Relaxed surfaces of InGa15As16 (P3m1)

Miller indices refer to the conventional cell with roughly a = 8.0 Å, c = 13.2 Å. A slab's termination, or an adsorbate's site, needn't be the most stable one. Unless it was free, the lattice is the bulk crystal's, which may come from another functional.

A (10-10) slab (32 As, 30 Ga and 2 In atoms), relaxed in r2SCAN with the first 32 atoms held:
64
Lattice="8.0275 0 0 0 13.2404 0 0 0 25.9782" pbc="T T F"
In 4.014 0.021 10.65
As 4.014 2.621 10.65
Ga 0 6.624 10.641
Ga 4.014 6.626 10.65
As 0 9.085 10.637
As 4.014 9.103 10.65
Ga 0 0 10.658
As 0 2.477 10.654
Ga 1.991 3.346 11.818
Ga 6.036 3.346 11.818
As 1.999 5.81 11.813
As 6.028 5.81 11.813
Ga 1.994 9.901 11.816
Ga 6.034 9.901 11.816
As 1.924 12.356 11.856
As 6.103 12.356 11.856
Ga 2 0 14.122
Ga 6.027 0 14.122
As 2.003 2.477 14.124
As 6.024 2.477 14.124
Ga 2.014 6.624 14.13
Ga 6.013 6.624 14.13
As 2.018 9.085 14.132
As 6.01 9.085 14.132
As 0 12.356 15.189
Ga 0 3.346 15.266
Ga 4.014 3.301 15.285
As 0 5.81 15.276
As 4.014 5.772 15.285
Ga 0 9.901 15.269
Ga 4.014 9.946 15.285
As 4.014 12.42 15.285
As 2.004 2.609 6.978
As 6.024 2.609 6.978
As 1.999 9.213 6.966
As 6.029 9.213 6.966
Ga 2.007 0.357 7.67
Ga 6.02 0.357 7.67
Ga 1.997 6.981 7.7
Ga 6.03 6.981 7.7
As 4.014 12.324 8.126
Ga 0 3.199 8.283
Ga 4.014 3.236 8.262
As 0 5.735 8.316
As 4.014 5.765 8.305
Ga 0 9.83 8.272
Ga 4.014 9.797 8.259
As 0 12.372 8.323
As 4.014 2.431 17.631
As 0 2.543 17.617
Ga 4.014 6.523 17.644
As 4.014 9.044 17.593
As 0 9.075 17.623
Ga 0 6.531 17.655
In 0 13.108 17.717
Ga 4.014 13.1 17.69
Ga 2.029 3.718 18.233
Ga 5.999 3.718 18.233
Ga 2.029 10.272 18.267
Ga 5.998 10.272 18.267
As 2.015 5.952 18.963
As 6.013 5.952 18.963
As 2.119 12.465 19.106
As 5.909 12.465 19.106

A (11-20) slab (48 As, 45 Ga and 3 In atoms), relaxed in r2SCAN:
96
Lattice="13.2404 0 0 0 13.904 0 0 0 26.5463" pbc="T T F"
As 12.349 8.132 6.876
As 5.854 8.019 7.11
As 2.495 10.527 7.133
As 9.091 10.589 7.12
Ga 10.141 8.528 7.719
Ga 0.214 10.071 7.73
Ga 3.612 8.507 7.768
Ga 6.86 10.077 7.793
As 9.128 0.111 9.045
As 12.384 4.349 8.965
As 2.53 0.096 9.06
As 5.889 4.524 9.053
In 13.089 6.859 9.071
Ga 6.508 6.903 9.222
Ga 3.16 11.634 9.24
Ga 9.793 11.658 9.233
As 2.503 6.949 9.26
As 9.037 6.967 9.259
As 5.68 11.591 9.288
As 12.318 11.574 9.283
Ga 3.652 4.878 9.72
Ga 10.191 4.867 9.687
Ga 0.277 13.642 9.69
Ga 6.894 13.641 9.715
As 12.306 1.244 11.126
Ga 13.167 3.565 11.145
Ga 3.274 1.084 11.169
Ga 9.829 1.09 11.167
As 2.427 3.437 11.244
Ga 6.565 3.568 11.194
As 5.756 1.213 11.255
As 9.041 3.45 11.276
Ga 3.265 8.131 11.315
As 5.74 8.093 11.27
Ga 9.857 8.139 11.314
As 12.32 8.09 11.287
As 2.412 10.435 11.278
Ga 6.558 10.406 11.306
As 9.024 10.447 11.259
Ga 13.174 10.375 11.304
As 2.566 0.028 13.273
Ga 6.585 0.037 13.273
As 9.068 0.026 13.273
In 13.195 0.037 13.273
Ga 3.255 4.597 13.273
As 5.733 4.612 13.273
Ga 9.906 4.612 13.273
As 12.382 4.599 13.273
As 2.406 6.921 13.273
Ga 6.546 6.933 13.273
As 9.019 6.92 13.273
Ga 13.164 6.933 13.273
As 12.287 11.499 13.273
Ga 3.262 11.585 13.273
As 5.735 11.61 13.273
Ga 9.825 11.582 13.273
Ga 3.265 8.131 15.231
Ga 9.857 8.139 15.232
Ga 6.558 10.406 15.24
Ga 13.174 10.375 15.242
As 5.756 1.213 15.291
As 2.427 3.437 15.302
As 9.041 3.45 15.27
As 5.74 8.093 15.276
As 12.32 8.09 15.259
As 2.412 10.435 15.269
As 9.024 10.447 15.287
Ga 3.274 1.084 15.377
Ga 9.829 1.09 15.38
As 12.306 1.244 15.42
Ga 6.565 3.568 15.352
Ga 13.167 3.565 15.401
Ga 3.652 4.878 16.826
Ga 6.894 13.641 16.831
Ga 10.191 4.867 16.86
Ga 0.277 13.642 16.856
As 2.503 6.949 17.286
Ga 6.508 6.903 17.324
As 9.037 6.967 17.287
Ga 3.16 11.634 17.306
As 5.68 11.591 17.258
As 12.318 11.574 17.263
Ga 9.793 11.658 17.314
As 2.53 0.096 17.487
As 9.128 0.111 17.501
As 5.889 4.524 17.493
In 13.089 6.859 17.475
As 12.384 4.349 17.581
Ga 3.612 8.507 18.778
Ga 10.141 8.528 18.827
Ga 0.214 10.071 18.816
Ga 6.86 10.077 18.753
As 5.854 8.019 19.436
As 2.495 10.527 19.414
As 9.091 10.589 19.426
As 12.349 8.132 19.67

A (10-10) slab (32 As, 30 Ga and 2 In atoms), relaxed in r2SCAN with the first 32 atoms held:
64
Lattice="8.0275 0 0 0 13.2404 0 0 0 25.9394" pbc="T T F"
Ga 2.014 0 10.655
Ga 6.014 0 10.655
As 2.011 2.477 10.657
As 6.017 2.477 10.657
Ga 2 6.624 10.663
Ga 6.028 6.624 10.663
As 1.996 9.085 10.665
As 6.032 9.085 10.665
As 4.014 12.356 11.722
Ga 0 3.301 11.817
Ga 4.014 3.346 11.799
As 0 5.772 11.817
As 4.014 5.81 11.809
Ga 0 9.946 11.817
Ga 4.014 9.901 11.802
As 0 12.42 11.817
Ga 0 0 14.142
In 4.014 0.021 14.135
As 0 2.477 14.139
As 4.014 2.621 14.135
Ga 0 6.624 14.126
Ga 4.014 6.626 14.135
As 0 9.085 14.122
As 4.014 9.103 14.135
Ga 1.991 3.346 15.303
Ga 6.036 3.346 15.303
As 1.999 5.81 15.298
As 6.028 5.81 15.298
Ga 1.994 9.901 15.301
Ga 6.034 9.901 15.301
As 1.924 12.356 15.341
As 6.103 12.356 15.341
As 0 2.85 6.894
As 4.014 2.584 7
As 0 9.218 6.997
As 4.014 9.21 6.967
In 0 0.403 7.522
Ga 4.014 0.344 7.735
Ga 0 6.975 7.71
Ga 4.014 6.989 7.719
Ga 2.005 3.231 8.284
Ga 6.022 3.231 8.284
As 2.015 5.759 8.334
As 6.012 5.759 8.334
Ga 2.021 9.798 8.292
Ga 6.007 9.798 8.292
As 2.061 12.32 8.337
As 5.967 12.32 8.337
As 2.004 2.42 17.622
As 6.024 2.42 17.622
As 2.002 9.047 17.643
As 6.025 9.047 17.643
Ga 2.003 6.511 17.672
Ga 6.024 6.511 17.672
Ga 1.979 13.113 17.694
Ga 6.049 13.113 17.694
Ga 0 3.661 18.235
Ga 4.014 3.655 18.23
Ga 4.014 10.284 18.235
Ga 0 10.291 18.267
As 0 5.896 18.97
As 4.014 5.893 18.96
As 0 12.518 19.044
As 4.014 12.522 18.962

A (01-13) slab (48 As, 45 Ga and 3 In atoms), relaxed in r2SCAN with the first 32 atoms held:
96
Lattice="8.0275 0 0 -4.0137 24.7039 0 0 0 24.2089" pbc="T T F"
As 1.999 9.965 10.896
As 6.028 9.965 10.896
As 4.014 22.193 10.905
As 0 22.308 10.903
Ga 0 5.682 11.149
Ga 4.014 5.691 11.101
As 2.011 4.26 11.222
As 6.017 4.26 11.222
As 0 16.617 11.219
As 4.014 16.597 11.227
Ga -2.02 18.029 11.17
Ga 2.02 18.029 11.17
In 0 0.012 11.434
Ga 4.014 0.006 11.456
Ga 2.014 12.357 11.451
Ga 6.013 12.357 11.451
As 2.089 0.544 12.845
As 5.938 0.544 12.845
As 0 12.889 12.752
As 4.014 12.876 12.789
As 4.014 7.274 12.965
Ga 1.991 8.649 12.979
Ga 6.036 8.649 12.979
Ga 4.014 20.945 13.021
Ga 0 20.982 12.991
As 0 7.2 13.089
As -1.996 19.548 13.1
As 1.996 19.548 13.1
Ga 2.014 2.931 13.313
Ga 6.014 2.931 13.313
Ga 0 15.289 13.31
Ga 4.014 15.281 13.307
As 2.754 4.001 7.046
As 5.274 3.999 7.046
As 0.838 16.066 6.955
As 3.345 16.29 7.06
As -0.008 10.617 7.272
As 4.042 10.627 7.283
As -2.02 22.955 7.306
As 2.026 22.971 7.302
Ga 2.014 11.788 7.916
Ga 6.034 11.86 7.924
Ga 0 24.138 7.932
Ga 4.021 24.225 7.893
In 0.014 18.259 7.992
Ga 5.9 6.029 8.149
Ga 2.129 6.029 8.152
Ga 3.811 18.351 8.191
As 0.001 6.956 8.972
As -2.133 19.304 8.999
As 4.014 7.183 9.095
As 0.002 1.561 9.171
Ga 2.112 2.855 9.182
Ga 5.916 2.853 9.183
Ga 0.123 15.143 9.204
Ga 3.957 15.159 9.211
As 1.962 19.492 9.151
As -1.981 13.823 9.332
As 4.013 1.335 9.422
As 2.042 13.666 9.433
Ga 0.001 9.503 9.486
Ga 4.015 9.614 9.541
Ga -2.018 21.814 9.505
Ga 2.011 21.917 9.536
As 4.014 3.396 14.609
As -0.001 3.569 14.602
As 2.009 15.824 14.589
As -2.009 15.887 14.59
As 2.01 10.176 14.909
As 6.026 10.166 14.915
Ga 0 11.61 14.926
Ga 4.024 11.597 14.896
As -0.007 22.497 14.943
As 4.014 22.516 14.924
Ga 1.995 23.938 14.939
Ga -2.002 23.942 14.994
In 4.015 5.902 15.325
Ga -0.003 6.065 15.34
Ga 2.009 18.199 15.3
Ga -1.998 18.337 15.301
Ga -0.007 1.755 16.225
Ga -2.01 14.092 16.222
Ga 4.019 1.653 16.295
Ga 2.014 14.049 16.257
Ga 0.768 20.731 16.43
Ga 3.251 20.747 16.421
Ga 2.76 8.479 16.499
Ga 5.267 8.474 16.507
As -0.017 18.52 16.72
As 4.041 18.538 16.706
As 1.889 6.305 16.843
As 6.138 6.3 16.85
As 1.974 0.592 17.049
As 6.052 0.572 17.029
As -0.012 12.944 17
As 4.03 12.931 16.991

A (10-13) slab (48 As, 45 Ga and 3 In atoms), relaxed in r2SCAN with the first 32 atoms held:
96
Lattice="8.0275 0 0 4.0137 24.7039 0 0 0 24.3484" pbc="T T F"
Ga 4.014 20.241 10.896
Ga 8.027 20.253 10.943
Ga 2.023 7.904 10.965
Ga 6.005 7.904 10.965
As 4.014 12.146 11.145
As 5.938 24.439 11.14
As 10.117 24.439 11.14
Ga 8.027 1.221 11.244
As 8.027 12.174 11.172
Ga 6.013 13.577 11.245
Ga 10.042 13.577 11.245
In 4.014 1.239 11.258
As 2.011 5.491 11.467
As 6.017 5.491 11.467
As 4.014 17.844 11.473
As 8.027 17.845 11.451
Ga 4.014 4.992 12.813
Ga 8.027 4.953 12.785
Ga 6.034 17.287 12.771
Ga 10.021 17.287 12.771
As 4.014 21.625 12.926
As 2.014 9.228 13.042
As 6.013 9.228 13.042
As 8.027 21.578 13.031
Ga 8.027 10.647 13.107
Ga 4.014 10.654 13.101
Ga 6.014 23 13.1
Ga 10.041 23 13.1
As 8.027 2.551 13.333
As 6.01 14.895 13.324
As 10.045 14.895 13.324
As 4.014 2.632 13.452
As 2.119 5.502 7.128
As 5.908 5.489 7.144
As 4.028 17.889 7.226
As 8.016 17.861 7.231
As 2.018 11.141 7.549
As 4.037 23.51 7.5
As 8.01 23.518 7.544
As 6.007 11.143 7.554
Ga 4.788 1.03 7.801
Ga 7.27 1.017 7.832
In 8.022 6.761 7.838
Ga 6.783 13.36 7.824
Ga 9.268 13.357 7.82
Ga 4.019 6.704 7.979
Ga 6.034 19.028 8.001
Ga 10.024 18.989 7.967
Ga 4.011 10.934 8.947
Ga 10.051 23.137 8.911
Ga 6.005 23.285 8.929
Ga 8.028 10.851 8.99
As 4.011 2.849 9.198
Ga 2.003 4.248 9.247
As 8.025 2.796 9.324
Ga 6.015 4.254 9.3
As 6.017 15.122 9.325
As 10.038 15.117 9.321
Ga 4.012 16.559 9.3
Ga 8.03 16.55 9.341
As 4.014 8.478 9.645
As 6.031 20.829 9.626
As 10.025 20.766 9.631
As 8.027 8.514 9.747
Ga 4.012 14.435 14.746
Ga 8.027 14.545 14.686
Ga 6.047 2.114 14.789
Ga 1.983 2.231 14.75
As 8.029 6.287 14.814
As 6.075 18.542 14.844
As 4.015 6.454 14.936
As 9.923 18.686 14.923
Ga 6.112 7.785 15.047
Ga 7.912 20.111 15.04
Ga 1.917 7.785 15.051
As 8.028 12.116 15.113
In 4.058 20.145 15.113
As 6.058 24.486 15.1
As 4.013 11.905 15.283
As 10.083 24.267 15.281
Ga 1.882 10.963 16.075
Ga 6.146 10.963 16.074
Ga 7.95 23.341 16.071
Ga 4.195 23.352 16.122
Ga 8.024 4.422 16.347
Ga 4.019 4.47 16.328
Ga 9.996 16.74 16.345
Ga 6.039 16.668 16.354
As 6.015 3.24 16.997
As 2.014 3.255 16.997
As 3.986 15.529 16.967
As 8.037 15.464 16.99
As 6.765 8.933 17.188
As 9.292 8.935 17.19
As 7.36 21.311 17.192
As 4.851 21.407 17.353
